Relaxed structures from a DFT study of interstitial O in amorphous In-Zn oxide (In:Zn = 1:3)

They can include metastable forms and reference structures, such as a clean host or a free molecule. Learned potentials proposed many of the starting structures, and made any amorphous part.

A periodic cell (In18O82Zn54), relaxed in r2SCAN:
154
Lattice="12.3941 0 0 0 12.3941 0 0 0 12.3941" pbc="T T T"
O 2.68 6.844 0.026
Zn 8.088 9.896 0.033
Zn 9.232 0.687 0.332
Zn 10.503 7.405 0.375
O 10.011 9.255 0.388
Zn 1.342 8.322 0.501
O 8.718 2.811 0.741
Zn 8.814 4.807 0.72
O 0.684 4.668 0.856
Zn 1.559 11.902 0.947
O 8.202 11.597 0.979
O 0.633 1.372 1.163
O 6.865 5 1.224
O 4.806 11.374 1.234
O 5.663 1.712 1.394
O 7.042 8.979 1.411
O 12.245 11.073 1.365
Zn 6.499 12.274 1.379
In 6.447 7.053 1.514
O 12.146 7.672 1.526
O 10.095 5.862 1.636
O 3.243 4.5 1.733
Zn 7.068 3.081 2.031
Zn 3.024 6.631 1.989
O 2.516 8.75 2.026
Zn 3.991 0.834 2.065
In 1.475 3.071 2.067
O 10.116 0.879 2.233
In 11.281 9.508 2.212
Zn 10.246 2.77 2.321
Zn 3.694 10.244 2.402
Zn 11.916 0.275 2.504
In 12.196 5.736 2.474
O 2.605 11.891 2.611
O 4.841 6.698 2.806
O 11.957 3.523 3.001
Zn 4.722 4.65 2.986
Zn 8.003 9.173 3.008
Zn 8.896 12.037 3.071
O 2.827 2.012 3.227
O 7.016 0.128 3.32
O 8.829 3.619 3.355
O 1.616 6.298 3.445
O 7.867 7.173 3.354
O 9.668 10.174 3.368
O 5.978 3.314 3.714
In 9.188 5.637 3.654
Zn 1.674 8.329 3.735
O 12.275 9.033 4.103
O 4.67 9.857 4.068
Zn 6.076 11.107 4.25
O 12.387 0.155 4.378
Zn 2.099 0.34 4.359
O 11.149 5.783 4.392
Zn 4.799 7.858 4.375
Zn 6.429 1.583 4.489
Zn 3.428 3.039 4.728
O 7.442 9.768 4.843
Zn 11.985 3.868 4.942
O 4.188 4.785 4.989
Zn 0.27 10.671 5.078
Zn 8.885 3.11 5.201
Zn 11.486 7.573 5.199
O 2.974 8.021 5.186
Zn 7.728 7.339 5.335
O 1.501 3.809 5.412
In 2.289 5.861 5.446
O 9.221 12.296 5.372
In 9.47 10.101 5.532
Zn 6.115 4.308 5.553
O 7.976 5.306 5.637
O 2.092 11.114 5.594
O 5.985 0.099 5.736
Zn 3.537 9.862 5.76
O 3.291 1.451 5.881
O 10.637 2.792 5.891
O 9.632 7.949 5.86
O 7.287 2.571 6.028
O 5.934 7.624 6.02
In 11.097 0.624 6.123
O 0.56 7.086 6.399
O 11.254 10.715 6.498
Zn 7.729 12.188 6.544
Zn 6.474 9.454 6.601
O 0.585 0.799 7.112
In 1.817 2.447 7.061
In 4.557 0.332 7.226
O 4.925 10.467 7.151
O 3.113 6.266 7.354
O 8.232 9.755 7.437
Zn 5.019 6.63 7.458
Zn 1.7 11.468 7.495
Zn 11.607 6.36 7.618
Zn 1.889 7.926 7.588
O 5.935 4.853 7.653
O 0.492 4.851 7.757
In 8.03 5.182 7.774
Zn 7.395 1.983 7.865
Zn 10.377 3.175 7.895
Zn 9.312 8.143 7.87
O 0.037 3.474 8.026
O 2.463 9.644 8.123
O 10.14 5.25 8.166
O 10.507 1.177 8.291
Zn 11.293 10.044 8.374
O 7.648 12.356 8.445
O 5.562 1.764 8.472
O 3.031 0.078 8.599
O 2.929 3.267 8.61
O 11.161 8.059 8.611
O 8.496 3.293 8.706
Zn 4.35 9.553 8.738
Zn 12.228 0.529 8.963
In 2.218 5.307 8.999
O 8.144 6.992 8.952
O 5.153 7.787 9.042
O 0.39 11.089 9.019
In 4.939 3.673 9.144
Zn 8.151 10.494 9.242
O 1.793 7.354 9.585
O 10.039 10.636 9.749
Zn 9.675 0.206 9.802
Zn 0.127 3.181 9.944
Zn 6.517 0.593 9.975
Zn 9.641 6.098 9.969
Zn 6.816 7.917 10.15
Zn 12.37 7.665 10.214
In 1.83 10.172 10.203
O 0.783 1.449 10.347
O 3.947 5.251 10.341
In 2.865 1.085 10.43
O 1.072 4.677 10.634
O 3.835 9.558 10.7
O 7.257 9.693 10.694
O 6.213 3.389 10.844
In 3.936 7.388 10.811
O 8.218 1.037 10.871
In 8.678 3.045 10.868
O 4.943 0.426 10.99
O 10.921 3.16 11.165
O 8.474 5.117 11.199
O 11.093 6.509 11.158
O 0.377 9.223 11.408
O 10.736 0.088 11.569
Zn 6.432 5.134 11.599
Zn 11.077 10.527 11.609
O 2.371 11.714 11.606
O 5.91 6.981 11.739
O 3.261 2.625 11.796
Zn 11.816 4.823 11.806
Zn 4.359 11.101 11.801
Zn 11.973 1.474 11.961
Zn 5.16 2.2 12.024
In 2.652 4.652 12.067

A periodic cell (In18O82Zn54), relaxed in HSE06:
154
Lattice="12.3941 0 0 0 12.3941 0 0 0 12.3941" pbc="T T T"
O 2.686 6.841 0.019
Zn 8.088 9.888 0.045
Zn 9.23 0.684 0.328
Zn 10.525 7.412 0.371
O 10.029 9.263 0.388
Zn 1.347 8.317 0.503
O 8.725 2.822 0.741
Zn 8.811 4.811 0.711
O 0.686 4.678 0.863
O 8.188 11.602 0.975
Zn 1.566 11.908 0.961
O 0.636 1.38 1.159
O 6.87 5.009 1.215
O 4.814 11.339 1.219
O 5.649 1.713 1.39
O 7.075 8.937 1.417
O 12.269 11.076 1.412
Zn 6.478 12.268 1.392
In 6.432 7.043 1.504
O 12.148 7.678 1.537
O 10.102 5.862 1.621
O 3.243 4.492 1.715
Zn 7.061 3.092 2.028
Zn 3.025 6.626 1.983
O 2.521 8.75 2.026
Zn 3.991 0.866 2.083
In 1.462 3.079 2.055
O 10.11 0.879 2.232
In 11.287 9.516 2.208
Zn 10.233 2.768 2.33
Zn 3.704 10.247 2.407
Zn 11.912 0.289 2.509
In 12.203 5.741 2.471
O 2.638 11.917 2.615
O 4.844 6.698 2.797
O 11.961 3.531 2.996
Zn 4.709 4.648 2.994
Zn 8.013 9.136 3.027
Zn 8.884 12.015 3.035
O 2.799 2.039 3.229
O 7.012 0.125 3.325
O 8.835 3.643 3.359
O 1.617 6.287 3.447
O 7.865 7.145 3.367
O 9.671 10.161 3.363
In 9.208 5.646 3.622
O 5.977 3.311 3.712
Zn 1.672 8.32 3.728
O 12.278 9.042 4.092
O 4.674 9.857 4.075
Zn 6.081 11.11 4.278
O 12.38 0.169 4.387
Zn 2.088 0.344 4.364
O 11.147 5.798 4.366
Zn 4.795 7.858 4.376
Zn 6.457 1.579 4.503
Zn 3.385 3.048 4.744
O 7.447 9.77 4.844
Zn 11.987 3.858 4.933
O 4.179 4.783 4.985
Zn 0.26 10.682 5.073
Zn 8.882 3.176 5.22
Zn 11.489 7.585 5.187
O 2.972 8.017 5.185
Zn 7.739 7.304 5.343
O 1.494 3.823 5.446
In 2.286 5.868 5.449
O 9.227 12.279 5.404
In 9.468 10.102 5.525
Zn 6.112 4.294 5.555
O 2.084 11.114 5.598
O 7.992 5.285 5.661
O 5.993 0.1 5.762
Zn 3.533 9.868 5.752
O 3.284 1.456 5.893
O 10.636 2.792 5.89
O 9.631 7.959 5.857
O 7.292 2.574 6.03
O 5.944 7.608 6.018
In 11.09 0.626 6.127
O 0.552 7.077 6.391
O 11.248 10.709 6.488
Zn 6.466 9.437 6.593
Zn 7.733 12.157 6.573
O 0.58 0.812 7.105
In 1.814 2.445 7.074
In 4.557 0.344 7.225
O 4.921 10.464 7.152
O 3.108 6.264 7.349
O 8.224 9.761 7.431
Zn 5.017 6.621 7.462
Zn 1.709 11.474 7.499
Zn 11.604 6.355 7.615
Zn 1.883 7.916 7.588
O 5.937 4.846 7.669
O 0.486 4.846 7.803
In 8.023 5.172 7.789
Zn 7.389 1.996 7.866
Zn 10.385 3.177 7.89
Zn 9.303 8.14 7.861
O 0.044 3.498 8.038
O 2.448 9.64 8.133
O 10.129 5.252 8.159
O 10.52 1.18 8.292
Zn 11.297 10.05 8.363
O 5.558 1.767 8.469
O 7.659 12.37 8.469
O 3.035 0.102 8.593
O 2.934 3.294 8.584
O 11.153 8.062 8.602
O 8.502 3.296 8.713
Zn 4.331 9.541 8.731
O 8.139 6.983 8.944
Zn 12.239 0.525 8.953
In 2.223 5.311 9
O 5.144 7.783 9.046
O 0.396 11.085 9.021
In 4.927 3.671 9.143
Zn 8.152 10.492 9.241
O 1.781 7.339 9.574
O 10.04 10.648 9.734
Zn 9.663 0.218 9.793
Zn 6.518 0.625 9.983
Zn 0.155 3.179 9.953
Zn 9.644 6.093 9.958
Zn 6.808 7.912 10.149
Zn 12.364 7.672 10.204
In 1.825 10.167 10.204
O 0.795 1.442 10.338
O 3.938 5.255 10.339
In 2.865 1.06 10.443
O 1.092 4.674 10.642
O 3.815 9.541 10.7
O 7.278 9.676 10.694
O 6.185 3.39 10.833
In 3.937 7.381 10.811
O 8.224 1.066 10.877
In 8.715 3.05 10.868
O 4.937 0.419 10.986
O 10.936 3.167 11.16
O 8.476 5.104 11.188
O 11.091 6.511 11.151
O 0.383 9.221 11.401
O 10.734 0.084 11.567
Zn 6.44 5.125 11.594
Zn 11.055 10.519 11.573
O 2.365 11.703 11.605
O 5.9 6.972 11.738
O 3.252 2.625 11.768
Zn 11.834 4.832 11.798
Zn 4.355 11.09 11.794
Zn 11.984 1.458 11.948
Zn 5.144 2.198 12.016
In 2.66 4.651 12.061

A periodic cell (In18O82Zn54, charge -1, net moment 1 μB), relaxed in r2SCAN:
154
Lattice="12.3941 0 0 0 12.3941 0 0 0 12.3941" pbc="T T T"
O 11.063 3.336 0.21
Zn 9.162 0.858 0.312
Zn 10.439 7.419 0.368
Zn 1.338 8.312 0.439
O 10.022 9.301 0.378
O 8.356 2.715 0.509
Zn 9.342 4.438 0.52
O 8.23 11.672 0.904
Zn 1.581 11.958 0.943
O 0.908 4.897 0.951
O 0.735 1.403 1.237
O 4.79 11.339 1.167
O 12.22 11.105 1.278
Zn 6.487 12.243 1.33
O 5.613 1.66 1.372
O 6.577 5.016 1.382
O 7.068 9.069 1.39
In 6.505 7.127 1.535
O 12.127 7.709 1.49
O 10.068 5.862 1.593
O 3.376 4.555 1.692
Zn 7.073 3.085 1.944
In 1.601 3.168 2.039
Zn 3.032 6.648 1.954
O 2.462 8.777 1.992
Zn 3.974 0.84 2.061
O 10.15 0.969 2.21
Zn 10.586 2.824 2.234
In 11.301 9.531 2.21
Zn 3.674 10.24 2.339
Zn 11.936 0.3 2.482
In 12.204 5.804 2.5
O 2.608 11.901 2.624
Zn 4.937 4.749 2.82
O 4.836 6.85 2.776
Zn 8.039 9.256 2.981
Zn 8.933 12.111 3.028
O 12.155 3.608 3.064
O 2.871 2.041 3.241
O 8.994 3.554 3.206
O 7.029 0.098 3.269
O 7.901 7.237 3.293
O 1.657 6.361 3.42
O 9.694 10.242 3.358
In 9.13 5.599 3.541
O 6.047 3.317 3.647
Zn 1.661 8.356 3.725
O 4.621 9.885 4.032
O 12.258 9.038 4.126
Zn 6.035 11.111 4.176
O 11.078 5.788 4.342
O -0.001 0.174 4.362
Zn 2.088 0.412 4.368
Zn 6.388 1.583 4.373
Zn 4.788 7.909 4.379
Zn 3.466 3.101 4.713
O 7.425 9.829 4.833
O 4.258 4.835 4.883
Zn 8.992 2.963 5.031
Zn 11.995 3.994 4.99
Zn 0.251 10.694 5.066
O 2.948 8.071 5.221
Zn 7.71 7.401 5.263
Zn 11.432 7.523 5.257
O 9.22 12.359 5.297
O 1.538 3.917 5.391
Zn 6.155 4.319 5.447
In 2.376 5.901 5.384
O 7.942 5.358 5.5
In 9.458 10.14 5.538
O 5.837 0.143 5.621
O 2.067 11.159 5.629
Zn 3.522 9.912 5.73
O 9.594 7.992 5.783
O 3.203 1.547 5.916
O 7.371 2.521 5.879
O 10.688 2.844 5.931
O 5.926 7.674 6.011
In 11.098 0.67 6.114
O 0.534 6.874 6.289
Zn 7.633 12.256 6.331
O 11.232 10.813 6.485
Zn 6.467 9.501 6.623
O 0.57 0.911 7.135
In 1.724 2.615 7.065
O 4.869 10.479 7.131
In 4.476 0.377 7.19
O 3.102 6.199 7.378
Zn 4.997 6.653 7.442
O 8.238 9.71 7.43
O 5.931 4.884 7.541
Zn 1.765 7.86 7.51
Zn 1.656 11.515 7.496
In 8.052 5.225 7.611
Zn 7.369 1.951 7.716
Zn 11.925 6.094 7.792
Zn 9.311 8.077 7.818
Zn 10.359 3.211 7.993
O 0.393 4.053 8.003
O 10.207 5.24 8.05
O 10.463 1.219 8.236
O 2.36 9.514 8.204
O 7.508 12.31 8.24
O 5.544 1.813 8.37
Zn 11.247 10.137 8.379
O 8.332 3.358 8.546
O 11.081 8.209 8.491
O 3.032 12.373 8.643
O 2.984 3.117 8.718
Zn 4.284 9.541 8.707
O 8.202 6.886 8.926
Zn 12.201 0.632 8.972
In 2.14 5.152 8.972
O 5.215 7.825 9.026
O 0.365 11.19 8.994
In 4.976 3.745 9.063
O 0.959 6.865 9.052
Zn 8.191 10.584 9.174
Zn 9.72 0.321 9.836
Zn 6.423 0.521 9.797
Zn 12.382 3.323 9.763
O 10.046 10.774 9.798
Zn 9.696 5.787 9.952
Zn 12.079 7.814 10.148
Zn 6.968 7.911 10.069
O 10.5 3.462 10.216
O 3.916 5.348 10.249
In 1.807 10.284 10.192
In 2.802 1.238 10.342
O 0.688 1.623 10.348
O 7.323 9.702 10.62
O 8.106 0.997 10.678
In 8.32 3.039 10.686
O 1.129 4.551 10.728
O 3.803 9.567 10.685
O 6.116 3.459 10.827
O 4.899 0.472 10.894
In 4.188 7.432 10.886
O 11.038 6.485 11.174
O 8.439 5.081 11.285
O 0.413 9.202 11.331
O 10.725 0.285 11.602
O 2.334 11.823 11.566
O 6.077 7.02 11.735
Zn 11.027 10.7 11.707
Zn 4.309 11.182 11.73
O 3.251 2.633 11.848
Zn 6.507 5.115 11.794
Zn 12.013 4.951 11.895
Zn 5.143 2.164 11.997
In 2.768 4.698 12.044
Zn 12.023 1.627 12.054
O 2.761 6.922 12.326
Zn 8.101 9.955 12.37

A periodic cell (In18O82Zn54, charge -1, net moment 1 μB), relaxed in HSE06:
154
Lattice="12.3941 0 0 0 12.3941 0 0 0 12.3941" pbc="T T T"
O 11.063 3.342 0.227
Zn 9.138 0.879 0.302
Zn 10.45 7.436 0.375
O 10.037 9.323 0.37
O 8.336 2.734 0.502
Zn 9.348 4.445 0.496
Zn 1.356 8.299 0.456
O 0.911 4.915 0.941
O 8.213 11.683 0.897
Zn 1.59 11.959 0.954
O 4.829 11.259 1.142
O 0.751 1.412 1.236
O 12.237 11.12 1.306
Zn 6.461 12.239 1.344
O 5.587 1.659 1.362
O 6.553 5.019 1.371
O 7.117 9.011 1.392
In 6.485 7.109 1.534
O 12.124 7.721 1.504
O 10.069 5.869 1.583
O 3.37 4.532 1.661
Zn 7.061 3.102 1.94
Zn 3.032 6.627 1.949
In 1.584 3.185 2.028
O 2.472 8.777 2.001
Zn 3.966 0.898 2.09
O 10.147 0.972 2.21
Zn 10.577 2.827 2.245
In 11.314 9.549 2.199
Zn 3.695 10.24 2.342
Zn 11.934 0.315 2.487
In 12.208 5.811 2.485
O 2.661 11.93 2.617
Zn 4.915 4.734 2.822
O 4.831 6.841 2.773
O 12.161 3.63 3.048
Zn 8.057 9.202 3.001
Zn 8.922 12.079 2.965
O 2.835 2.076 3.25
O 8.993 3.577 3.204
O 7.028 0.094 3.272
O 7.884 7.195 3.311
O 9.698 10.225 3.348
O 1.656 6.347 3.423
In 9.148 5.603 3.522
O 6.047 3.312 3.653
Zn 1.667 8.345 3.722
O 4.632 9.877 4.038
O 12.268 9.051 4.105
Zn 6.048 11.107 4.202
O 11.08 5.808 4.314
O 0 0.175 4.366
Zn 2.083 0.405 4.371
Zn 6.406 1.579 4.381
Zn 4.788 7.9 4.382
Zn 3.423 3.113 4.739
O 7.432 9.818 4.827
O 4.254 4.834 4.884
Zn 8.982 2.99 5.03
Zn 12.013 4.003 4.966
Zn 0.246 10.698 5.069
Zn 11.435 7.545 5.213
O 2.951 8.06 5.226
Zn 7.722 7.363 5.278
O 9.233 12.341 5.326
O 1.535 3.932 5.439
In 2.372 5.904 5.386
Zn 6.161 4.315 5.452
O 7.968 5.33 5.532
In 9.448 10.148 5.53
O 5.841 0.144 5.635
O 2.067 11.142 5.625
Zn 3.533 9.915 5.722
O 9.596 8.004 5.784
O 3.194 1.541 5.918
O 7.384 2.5 5.891
O 10.706 2.827 5.865
O 5.935 7.654 6.012
In 11.098 0.658 6.118
O 0.52 6.898 6.28
Zn 7.642 12.286 6.349
O 11.226 10.793 6.478
Zn 6.464 9.486 6.612
O 0.576 0.864 7.114
In 1.696 2.578 7.069
O 4.875 10.48 7.133
In 4.485 0.405 7.187
O 3.087 6.188 7.373
Zn 4.996 6.631 7.445
O 8.232 9.728 7.422
Zn 1.795 7.848 7.498
Zn 1.68 11.492 7.503
O 5.947 4.87 7.564
In 8.067 5.209 7.635
Zn 7.384 2.001 7.75
Zn 11.839 6.279 7.802
Zn 9.289 8.097 7.812
Zn 10.517 3.276 7.879
O 0.285 3.91 8.014
O 10.213 5.281 8.082
O 10.517 1.265 8.239
O 2.363 9.507 8.211
O 7.527 12.346 8.253
O 5.544 1.835 8.369
Zn 11.248 10.147 8.375
O 11.06 8.211 8.518
O 3.043 0.014 8.626
O 2.966 3.174 8.648
O 8.419 3.367 8.559
Zn 4.283 9.532 8.7
In 2.084 5.132 8.938
O 8.181 6.897 8.909
Zn 12.229 0.607 8.962
O 0.948 6.856 9.031
O 5.2 7.812 9.024
O 0.386 11.164 9.005
In 4.939 3.755 9.063
Zn 8.192 10.601 9.168
Zn 9.709 0.378 9.806
Zn 6.42 0.543 9.796
Zn 12.391 3.268 9.816
O 10.045 10.821 9.77
Zn 9.668 5.844 9.96
Zn 6.944 7.918 10.07
O 3.871 5.354 10.224
Zn 12.098 7.802 10.171
In 1.812 10.256 10.202
In 2.801 1.181 10.37
O 0.705 1.572 10.37
O 10.518 3.432 10.4
O 7.338 9.701 10.613
O 8.098 1.03 10.675
In 8.304 3.061 10.683
O 1.116 4.558 10.715
O 3.798 9.54 10.676
O 6.103 3.473 10.805
O 4.897 0.454 10.893
In 4.176 7.414 10.874
O 11.028 6.496 11.181
O 8.425 5.094 11.272
O 0.458 9.165 11.333
O 10.698 0.301 11.598
O 2.347 11.788 11.571
O 6.051 7.019 11.733
Zn 10.948 10.735 11.681
Zn 4.325 11.149 11.724
O 3.263 2.65 11.773
Zn 6.5 5.119 11.789
Zn 12.003 4.95 11.893
Zn 5.14 2.162 11.977
In 2.754 4.698 12.02
Zn 12.007 1.614 12.073
O 2.774 6.908 12.326
Zn 8.085 9.953 12.379

A periodic cell (In18O82Zn54, charge -2), relaxed in r2SCAN:
154
Lattice="12.3941 0 0 0 12.3941 0 0 0 12.3941" pbc="T T T"
Zn 9.172 0.88 0.35
Zn 10.448 7.397 0.35
O 11.066 3.326 0.364
Zn 1.339 8.292 0.441
O 10.02 9.284 0.382
O 8.33 2.7 0.492
Zn 9.38 4.403 0.513
O 8.235 11.675 0.884
Zn 1.568 11.964 0.937
O 0.932 4.908 0.968
O 0.738 1.396 1.239
O 4.796 11.332 1.161
O 12.208 11.101 1.277
Zn 6.495 12.241 1.32
O 5.61 1.651 1.369
O 6.581 5.02 1.389
O 7.065 9.076 1.395
In 6.511 7.129 1.533
O 12.129 7.7 1.497
O 10.061 5.867 1.6
O 3.39 4.55 1.696
Zn 7.088 3.086 1.941
In 1.6 3.164 2.044
Zn 3.032 6.635 1.961
O 2.459 8.777 1.993
Zn 3.971 0.84 2.054
In 11.297 9.517 2.21
O 10.146 0.968 2.252
Zn 10.632 2.833 2.268
Zn 3.67 10.239 2.33
Zn 11.933 0.3 2.485
In 12.202 5.788 2.51
O 2.607 11.899 2.619
Zn 4.949 4.748 2.813
O 4.84 6.857 2.774
Zn 8.043 9.261 2.983
O 12.207 3.614 3.127
Zn 8.945 12.115 3.078
O 2.876 2.036 3.246
O 9.005 3.552 3.211
O 7.032 0.085 3.262
O 7.9 7.247 3.293
O 1.661 6.363 3.427
O 9.697 10.232 3.369
In 9.126 5.6 3.534
O 6.052 3.312 3.635
Zn 1.661 8.354 3.725
O 4.615 9.886 4.026
O 12.262 9.041 4.128
Zn 6.033 11.103 4.169
O 11.073 5.789 4.349
O 0.001 0.171 4.37
Zn 2.086 0.413 4.367
Zn 6.379 1.577 4.354
Zn 4.794 7.913 4.377
Zn 3.45 3.107 4.719
O 7.424 9.835 4.844
O 4.262 4.836 4.872
Zn 9.002 2.969 5.034
Zn 12.007 3.998 5.032
Zn 0.251 10.693 5.072
O 2.957 8.076 5.217
Zn 7.711 7.403 5.262
Zn 11.428 7.519 5.259
O 9.218 12.341 5.296
O 1.562 3.925 5.417
Zn 6.151 4.315 5.436
In 2.386 5.909 5.391
O 7.917 5.356 5.474
O 5.817 0.139 5.604
In 9.459 10.127 5.56
O 2.068 11.164 5.64
Zn 3.522 9.914 5.73
O 9.594 7.987 5.782
O 3.2 1.549 5.924
O 7.376 2.492 5.855
O 10.691 2.837 5.944
O 5.927 7.681 6.013
In 11.093 0.667 6.131
O 0.548 6.891 6.276
Zn 7.619 12.259 6.31
O 11.238 10.811 6.492
Zn 6.479 9.5 6.643
In 1.734 2.622 7.088
O 4.868 10.474 7.133
In 4.472 0.371 7.19
O 0.571 0.925 7.15
O 3.102 6.208 7.386
Zn 4.994 6.662 7.445
O 8.254 9.677 7.444
O 5.912 4.89 7.521
Zn 1.755 7.865 7.523
Zn 1.646 11.531 7.506
In 8.037 5.254 7.593
Zn 7.355 1.941 7.697
Zn 11.944 6.064 7.761
Zn 9.339 8.025 7.838
O 10.178 5.328 7.903
Zn 10.306 3.214 8.006
O 0.43 4.086 8.005
O 10.435 1.154 8.216
O 2.354 9.52 8.211
O 7.462 12.278 8.217
O 5.534 1.813 8.356
Zn 11.241 10.159 8.401
O 8.264 3.38 8.507
O 11.103 8.242 8.496
O 3.03 12.378 8.649
O 2.998 3.11 8.743
Zn 4.278 9.543 8.713
O 8.193 6.875 8.936
Zn 12.181 0.656 8.985
In 2.143 5.151 8.988
O 0.955 6.859 9.045
O 5.216 7.832 9.029
O 0.362 11.211 9.011
In 4.995 3.749 9.064
Zn 8.184 10.576 9.172
Zn 9.714 0.308 9.845
Zn 6.417 0.536 9.787
Zn 12.347 3.346 9.77
O 10.032 10.763 9.829
Zn 9.803 5.622 9.912
O 10.463 3.565 10.023
Zn 6.991 7.898 10.071
Zn 12.068 7.787 10.15
In 1.797 10.281 10.2
In 2.789 1.252 10.347
O 3.922 5.351 10.252
O 0.671 1.643 10.36
O 8.1 1.012 10.639
In 8.387 3.047 10.65
O 7.309 9.699 10.622
O 1.13 4.548 10.746
O 3.8 9.568 10.689
O 6.135 3.458 10.821
O 4.896 0.478 10.89
In 4.204 7.432 10.891
O 11.062 6.443 11.179
O 8.468 5.079 11.291
O 0.423 9.177 11.332
O 10.717 0.304 11.614
O 2.332 11.825 11.565
O 6.09 7.012 11.738
Zn 11.001 10.717 11.731
Zn 4.308 11.19 11.725
Zn 6.552 5.104 11.796
O 3.261 2.631 11.863
Zn 11.994 4.871 11.935
Zn 5.163 2.172 11.991
Zn 11.982 1.69 12.074
In 2.771 4.697 12.051
O 2.78 6.922 12.333
Zn 8.099 9.954 12.366

A periodic cell (In18O82Zn54, charge -2), relaxed in HSE06:
154
Lattice="12.3941 0 0 0 12.3941 0 0 0 12.3941" pbc="T T T"
Zn 10.475 7.414 0.345
Zn 9.142 0.905 0.361
O 11.066 3.351 0.37
Zn 1.367 8.263 0.449
O 10.026 9.299 0.389
O 8.325 2.729 0.492
Zn 9.382 4.427 0.497
O 8.222 11.68 0.869
Zn 1.55 11.967 0.927
O 0.939 4.916 0.977
O 0.736 1.409 1.236
O 4.798 11.311 1.153
O 12.186 11.115 1.276
Zn 6.482 12.236 1.335
O 5.598 1.65 1.36
O 6.568 5.027 1.382
O 7.08 9.044 1.408
In 6.497 7.12 1.536
O 12.134 7.709 1.514
O 10.07 5.882 1.596
O 3.386 4.521 1.686
Zn 7.071 3.099 1.933
In 1.588 3.171 2.044
Zn 3.037 6.612 1.969
O 2.47 8.768 2.001
Zn 3.96 0.854 2.051
In 11.31 9.526 2.207
O 10.134 0.979 2.262
Zn 10.62 2.847 2.265
Zn 3.673 10.242 2.338
Zn 11.924 0.316 2.483
In 12.208 5.793 2.508
O 2.608 11.908 2.601
Zn 4.938 4.738 2.818
O 4.843 6.849 2.778
Zn 8.061 9.23 2.997
O 12.21 3.623 3.12
Zn 8.946 12.108 3.081
O 2.854 2.042 3.242
O 9.012 3.58 3.218
O 7.031 0.077 3.267
O 7.894 7.222 3.3
O 1.663 6.347 3.433
O 9.707 10.221 3.368
In 9.144 5.611 3.519
O 6.05 3.304 3.639
Zn 1.662 8.338 3.724
O 4.614 9.888 4.035
O 12.269 9.05 4.119
Zn 6.04 11.099 4.2
O 11.075 5.798 4.33
O 12.388 0.174 4.369
Zn 2.075 0.404 4.36
Zn 6.405 1.57 4.363
Zn 4.789 7.914 4.38
Zn 3.425 3.105 4.72
O 7.433 9.83 4.844
O 4.256 4.828 4.872
Zn 9 3.014 5.047
Zn 12.014 3.987 5.02
Zn 0.241 10.7 5.078
Zn 11.434 7.525 5.247
O 2.958 8.065 5.22
Zn 7.721 7.382 5.267
O 9.226 12.326 5.307
O 1.563 3.925 5.437
Zn 6.154 4.311 5.435
In 2.387 5.904 5.394
O 7.932 5.341 5.491
O 5.831 0.139 5.625
In 9.461 10.126 5.559
O 2.062 11.157 5.642
Zn 3.518 9.911 5.735
O 9.598 7.996 5.779
O 3.203 1.547 5.925
O 7.385 2.488 5.858
O 10.695 2.83 5.934
O 5.935 7.668 6.012
In 11.093 0.669 6.133
O 0.545 6.874 6.261
Zn 7.633 12.249 6.332
O 11.229 10.82 6.491
Zn 6.48 9.483 6.642
O 0.572 0.926 7.139
In 1.74 2.609 7.09
O 4.871 10.468 7.138
In 4.476 0.384 7.184
O 3.097 6.197 7.383
Zn 4.993 6.649 7.448
O 8.258 9.69 7.436
O 5.915 4.88 7.535
Zn 1.746 7.844 7.528
Zn 1.656 11.53 7.513
In 8.036 5.251 7.601
Zn 7.344 1.962 7.704
Zn 11.969 5.994 7.731
Zn 9.356 8.028 7.836
O 10.177 5.329 7.903
Zn 10.311 3.215 8.01
O 0.433 4.057 8.008
O 10.458 1.164 8.214
O 2.347 9.504 8.218
O 7.481 12.302 8.232
O 5.526 1.818 8.355
Zn 11.236 10.192 8.417
O 8.271 3.39 8.51
O 11.098 8.287 8.516
O 3.038 0.012 8.632
O 3.003 3.131 8.716
Zn 4.269 9.529 8.711
O 8.186 6.879 8.907
Zn 12.201 0.652 8.979
In 2.149 5.138 8.986
O 0.933 6.812 9.015
O 5.205 7.819 9.035
O 0.381 11.21 9.023
In 4.986 3.749 9.066
Zn 8.192 10.575 9.171
Zn 9.69 0.355 9.834
Zn 6.411 0.554 9.787
Zn 12.358 3.348 9.782
O 10.025 10.816 9.839
Zn 9.817 5.614 9.907
O 10.467 3.564 10.028
Zn 12.076 7.771 10.13
Zn 6.984 7.889 10.062
O 3.914 5.351 10.249
In 1.796 10.255 10.204
In 2.783 1.228 10.353
O 0.678 1.643 10.361
O 8.083 1.052 10.641
In 8.383 3.068 10.648
O 7.324 9.683 10.615
O 3.798 9.55 10.689
O 6.127 3.467 10.809
O 1.14 4.553 10.752
O 4.886 0.467 10.884
In 4.209 7.423 10.895
O 11.061 6.445 11.179
O 8.463 5.086 11.275
O 0.502 9.098 11.317
O 10.685 0.358 11.618
O 2.326 11.81 11.554
O 6.085 7.013 11.741
Zn 4.3 11.179 11.722
O 3.265 2.634 11.821
Zn 6.552 5.107 11.793
Zn 10.891 10.79 11.762
Zn 12.008 4.888 11.942
Zn 5.158 2.164 11.975
In 2.777 4.689 12.046
Zn 11.975 1.713 12.075
O 2.816 6.894 12.345
Zn 8.072 9.944 12.376
